Relaxed structures: Ni3Sn4 with Pt on 1 of 9 Ni sites and In on 1 of 12 Sn sites

The cell and atoms relaxed within their starting symmetry. The learned potential PET-MAD chose the sites of any additives.

The crystal (InNi8PtSn11), relaxed in r2SCAN:
21
Lattice="6.641 -0.0329 0.0006 1.5974 7.028 -0.0076 2.4944 1.774 8.1265" pbc="T T T"
Ni 6.643 -0.021 0.002
In 5.337 4.019 0.722
Ni 0.863 2.452 0.814
Sn 2.38 0.341 1.06
Sn 1.648 4.937 1.563
Sn 5.435 1.177 1.917
Ni 3.258 2.742 1.856
Pt 4.061 5.258 2.72
Sn 7.833 2.326 3.501
Ni 4.961 7.784 3.575
Sn 6.522 5.574 3.808
Sn 4.253 3.148 4.376
Ni 5.79 1.031 4.588
Sn 2.888 6.555 4.687
Ni 6.632 3.494 5.427
Ni 7.455 5.973 6.207
Sn 5.329 7.6 6.243
Sn 8.989 3.818 6.515
Sn 8.371 8.451 7.043
Sn 5.413 4.71 7.311
Ni 9.91 6.287 7.265
